Relaxed structures from a DFT study of a free-standing (101) film of 5 cation layers cut from tetragonal (P42/nmc) HfO2; indexed on a 3.6 × 3.6 × 5.2 Å cell, with 3 NH3 taken up on each face per 45 Å² cell

They can include metastable forms, forms that only their symmetry keeps from distorting, and reference structures, such as a clean host or a free molecule. Many lattices were held, and may come from another functional. Learned potentials proposed many of the starting structures, and made any amorphous part.

A film (18 H, 20 Hf, 6 N and 40 O atoms), relaxed in r2SCAN+rVV10:
84
Lattice="7.1306 0 0 3.5653 6.2695 0 0 0 32.1" pbc="T T F"
H 3.642 5.23 7.002
H 4.539 3.857 7.114
H 2.053 1.541 7.363
H 4.803 1.646 7.364
N 4.23 4.68 7.616
H 5.579 0.213 7.704
H 7.582 1.754 7.695
H 5.084 5.213 7.868
N 1.393 1.916 8.032
N 4.944 0.919 8.055
H 8.67 2.936 8.211
H 4.019 0.417 8.268
O 6.4 5.967 8.976
O 8.854 4.246 9.245
O 5.496 3.471 9.537
O 7.012 0.153 9.674
Hf 3.62 4.346 9.969
Hf 1.783 1.015 10.168
Hf 5.529 1.516 10.235
O 3.464 2.182 10.177
Hf 7.15 4.538 10.27
O 7.403 2.406 10.784
O 5.277 5.489 11.194
O 8.287 6.096 11.173
O 3.068 4.173 11.948
O 5.395 1.998 12.343
O 1.953 1.498 12.424
O 7.103 4.351 12.492
Hf 7.321 2.386 13.009
Hf 8.923 5.503 13.044
Hf 3.61 2.55 13.181
Hf 5.532 5.703 13.189
O 7.13 0.199 13.489
O 3.715 0.352 13.78
O 8.962 3.637 14.018
O 4.958 3.941 14.033
O 7.057 2.308 15.067
O 3.543 2.358 15.268
O 8.951 5.802 15.413
O 5.382 5.984 15.459
Hf 7.104 0.485 16.037
Hf 5.268 3.604 16.039
Hf 3.651 0.467 16.061
Hf 8.946 3.593 16.069
O 7.1 4.361 16.641
O 3.533 4.544 16.691
O 5.372 1.715 16.839
O 1.841 1.766 17.031
O 3.95 0.136 18.07
O 7.081 0.435 18.089
O 5.201 3.723 18.322
O 8.915 3.875 18.61
Hf 5.303 1.524 18.924
Hf 6.948 4.641 18.913
Hf 1.592 1.687 19.092
Hf 3.557 4.838 19.059
O 5.376 5.992 19.613
O 6.962 2.575 19.678
O 3.518 2.079 19.758
O 9.408 6.167 20.154
O 4.193 4.246 20.931
O 7.202 4.853 20.909
O 1.511 1.667 21.318
Hf 5.33 5.804 21.833
O 5.45 1.891 21.922
Hf 3.384 2.557 21.867
Hf 7.131 3.058 21.934
Hf 8.859 5.996 22.133
O 9.033 3.92 22.428
O 3.418 0.603 22.565
O 3.625 6.097 22.857
O 6.08 4.375 23.127
H 4.896 3.654 23.834
H 7.374 1.137 23.89
N 3.971 3.151 24.047
N 7.522 2.157 24.069
H 7.393 5.128 24.233
H 1.333 2.318 24.405
H 3.336 3.857 24.4
N 8.248 5.659 24.486
H 4.112 2.423 24.736
H 6.863 2.532 24.739
H 4.375 0.211 24.992
H 8.835 5.106 25.098

A film (18 H, 20 Hf, 6 N and 40 O atoms), relaxed in r2SCAN+rVV10:
84
Lattice="7.1306 0 0 3.5653 6.2695 0 0 0 33.2" pbc="T T F"
H 3.325 4.408 7.018
N 3.344 3.948 7.922
H 5.81 0.917 8.432
H 2.504 4.234 8.426
H 4.147 4.32 8.436
H 1.431 0.588 8.535
H 2.436 1.923 8.488
H 4.811 2.234 8.575
H 6.405 2.414 8.857
N 2.145 1.11 9.027
N 5.631 1.766 8.957
H 2.978 0.483 9.195
O 7.734 6.018 10.053
O 5.329 4.123 10.311
O 8.824 3.533 10.537
O 0.064 0.108 10.577
Hf 5.313 1.034 11.162
Hf 1.576 1.498 11.229
Hf 3.507 4.365 11.153
Hf 7.068 4.54 11.257
O 3.61 2.157 11.414
O 6.897 2.368 11.778
O 8.965 5.544 12.226
O 5.821 6.025 12.161
O 3.948 4.212 13.085
O 1.714 1.882 13.42
O 5.228 1.518 13.5
O 7.132 4.343 13.454
Hf 6.965 2.409 14.083
Hf 5.355 5.536 14.098
Hf 3.514 2.502 14.198
Hf 8.77 5.674 14.229
O 7.131 0.16 14.62
O 3.465 0.312 14.8
O 5.296 3.671 15.039
O 9.169 3.854 15.063
O 7.064 2.271 16.149
O 3.587 2.344 16.262
O 5.366 5.795 16.464
O 8.896 5.934 16.542
Hf 7.204 0.431 17.069
Hf 3.526 0.48 17.133
Hf 5.362 3.558 17.077
Hf 9.024 3.62 17.101
O 7.173 4.318 17.717
O 3.634 4.515 17.717
O 1.763 1.72 17.864
O 5.163 1.77 18.109
O 3.161 0.112 19.118
O 7.158 0.427 19.115
O 9.069 3.735 19.379
O 5.35 3.88 19.705
Hf 1.827 1.527 19.959
Hf 7.314 4.632 19.981
Hf 5.493 1.711 20.139
Hf 3.58 4.838 20.13
O 7.289 2.552 20.725
O 8.882 6.011 20.669
O 3.583 2.082 20.817
O 4.869 6.182 21.199
O 2.949 4.27 21.999
O 7.125 4.803 21.992
O 5.587 1.698 22.382
Hf 8.93 5.861 22.838
O 1.656 1.93 23.017
Hf 3.705 2.592 23.031
Hf 7.083 3.015 22.976
Hf 5.364 6.014 23.192
O 5.234 3.972 23.467
O 3.686 0.566 23.551
O 10.601 6.159 23.889
O 8.233 4.386 24.243
H 9.017 3.917 24.663
H 6.802 1.203 25.012
N 6.638 2.22 25.134
N 3.318 3.024 25.122
H 5.665 2.385 25.396
H 6.754 5.205 25.417
N 5.93 5.801 25.54
H 3.77 3.806 25.58
H 2.826 2.479 25.82
H 7.248 2.611 25.841
H 2.705 0.4 25.937
H 5.278 5.367 26.182

A film (18 H, 20 Hf, 6 N and 40 O atoms), relaxed in r2SCAN+rVV10:
84
Lattice="7.1306 0 0 3.5653 6.2695 0 0 0 34" pbc="T T F"
H 3.329 4.413 6.979
N 3.349 3.954 7.883
H 5.809 0.918 8.393
H 2.51 4.24 8.389
H 4.152 4.327 8.396
H 1.435 0.595 8.498
H 2.441 1.931 8.452
H 4.815 2.24 8.535
H 6.41 2.413 8.815
N 5.634 1.769 8.917
N 2.15 1.116 8.99
H 2.983 0.489 9.156
O 7.738 6.024 10.013
O 5.332 4.12 10.273
O 0.067 0.111 10.537
O 8.834 3.537 10.499
Hf 5.319 1.039 11.123
Hf 3.513 4.372 11.116
Hf 1.581 1.5 11.194
Hf 7.073 4.543 11.216
O 3.614 2.159 11.395
O 6.904 2.372 11.737
O 5.821 6.022 12.118
O 8.966 5.55 12.185
O 3.942 4.222 13.051
O 1.716 1.872 13.385
O 7.135 4.345 13.409
O 5.245 1.519 13.463
Hf 6.974 2.418 14.051
Hf 3.524 2.5 14.15
Hf 5.366 5.535 14.063
Hf 8.78 5.672 14.189
O 7.14 0.153 14.599
O 3.479 0.315 14.754
O 5.3 3.674 14.998
O 9.149 3.841 15.018
O 7.029 2.261 16.117
O 3.595 2.351 16.212
O 5.387 5.784 16.419
O 8.904 5.927 16.507
Hf 7.227 0.417 17.007
Hf 5.37 3.539 17.047
Hf 3.543 0.489 17.1
Hf 9.037 3.626 17.056
O 7.184 4.298 17.685
O 3.641 4.522 17.678
O 1.766 1.719 17.798
O 5.109 1.772 18.099
O 3.132 0.096 19.067
O 7.145 0.451 19.056
O 9.085 3.713 19.335
O 5.342 3.867 19.67
Hf 1.83 1.55 19.895
Hf 7.312 4.622 19.933
Hf 5.518 1.684 20.133
Hf 3.573 4.85 20.053
O 8.885 5.981 20.637
O 7.299 2.561 20.685
O 3.59 2.03 20.8
O 4.85 6.194 21.108
O 3.013 4.265 21.942
O 7.052 4.84 21.924
O 5.595 1.67 22.374
O 1.691 1.895 22.902
Hf 3.747 2.556 22.928
Hf 8.949 5.781 22.892
Hf 7.14 3.065 23.002
Hf 5.4 6 23.014
O 5.243 3.951 23.493
O 3.661 0.54 23.621
O 3.559 6.115 23.878
O 8.268 4.337 24.116
H 6.824 1.188 25.008
H 2.36 3.555 24.988
N 6.792 2.212 25.142
N 3.203 2.95 25.141
H 2.938 2.087 25.602
H 5.927 2.521 25.571
H 7.549 2.516 25.744
H 3.882 3.455 25.709
H 6.284 4.932 25.715
H 4.703 5.385 25.658
N 5.425 4.988 26.261
H 5.588 5.64 27.021

A film (18 H, 20 Hf, 6 N and 40 O atoms), relaxed in r2SCAN+rVV10:
84
Lattice="7.1306 0 0 3.5653 6.2695 0 0 0 32.8" pbc="T T F"
H 7.311 4.307 6.997
H 1.952 1.063 7.191
H 6.341 1.159 7.47
H 6.264 3.117 7.491
H 3.503 1.341 7.728
N 6.702 3.997 7.746
H 8.786 6.253 7.719
N 2.507 1.474 7.931
H 5.928 4.659 7.86
H 2.323 2.483 8.035
N 5.652 0.807 8.125
H 3.638 5.994 8.568
O 4.429 5.551 8.951
O 2.145 3.72 9.359
O 7.384 5.976 9.726
O 5.467 3.248 9.927
Hf 2.042 0.747 10.114
Hf 7.424 3.95 10.07
Hf 5.388 1.168 10.242
O 7.447 1.762 10.154
Hf 3.744 4.155 10.498
O 3.5 1.978 10.933
O 9.605 5.724 11.156
O 5.284 5.509 11.384
O 7.716 3.849 12.074
O 5.596 1.646 12.478
O 3.606 4.021 12.624
O 1.786 1.452 12.993
Hf 9.024 5.297 13.064
Hf 3.734 2.067 13.227
Hf 5.269 5.607 13.394
O 7.279 6.206 13.437
Hf 7.215 2.404 13.523
O 7 0.028 14.073
O 5.71 3.773 14.155
O 8.703 3.78 14.446
O 3.938 2.06 15.227
O 7.001 2.173 15.604
O 5.529 5.967 15.617
Hf 5.37 3.483 16.168
O 8.844 5.93 16.223
Hf 7.244 0.276 16.344
Hf 8.803 3.789 16.454
Hf 3.546 0.581 16.63
O 3.637 4.403 16.575
O 1.914 1.891 17.194
O 6.952 4.367 17.181
O 4.977 2.005 17.572
O 0.213 0.285 18.352
O 3.206 0.292 18.644
O 9.047 4.037 18.726
Hf 1.701 1.661 19.275
O 5.202 4.129 19.361
Hf 7.212 4.727 19.404
Hf 5.182 1.997 19.572
Hf 3.457 5.037 19.734
O 7.129 2.612 19.805
O 5.31 0.044 20.175
O 3.32 2.419 20.321
O 1.2 0.216 20.725
O 7.198 4.824 21.415
O 2.878 4.611 21.644
O 5.415 2.088 21.865
Hf 8.737 6.179 22.3
O 1.469 2.305 22.645
Hf 3.527 2.897 22.556
Hf 1.491 0.116 22.728
Hf 6.873 3.318 22.686
O 3.449 0.817 22.87
O 5.098 4.359 23.073
O 6.77 0.346 23.439
O 8.052 4.784 23.848
H 8.843 4.341 24.231
N 3.264 3.257 24.674
H 6.592 1.582 24.764
N 6.408 2.591 24.869
H 6.552 5.676 24.94
N 2.214 0.071 25.053
H 5.411 2.723 25.071
H 3.695 4.081 25.079
H 2.654 0.951 25.305
H 2.574 2.907 25.328
H 6.962 3.002 25.61
H 5.17 6.034 25.803
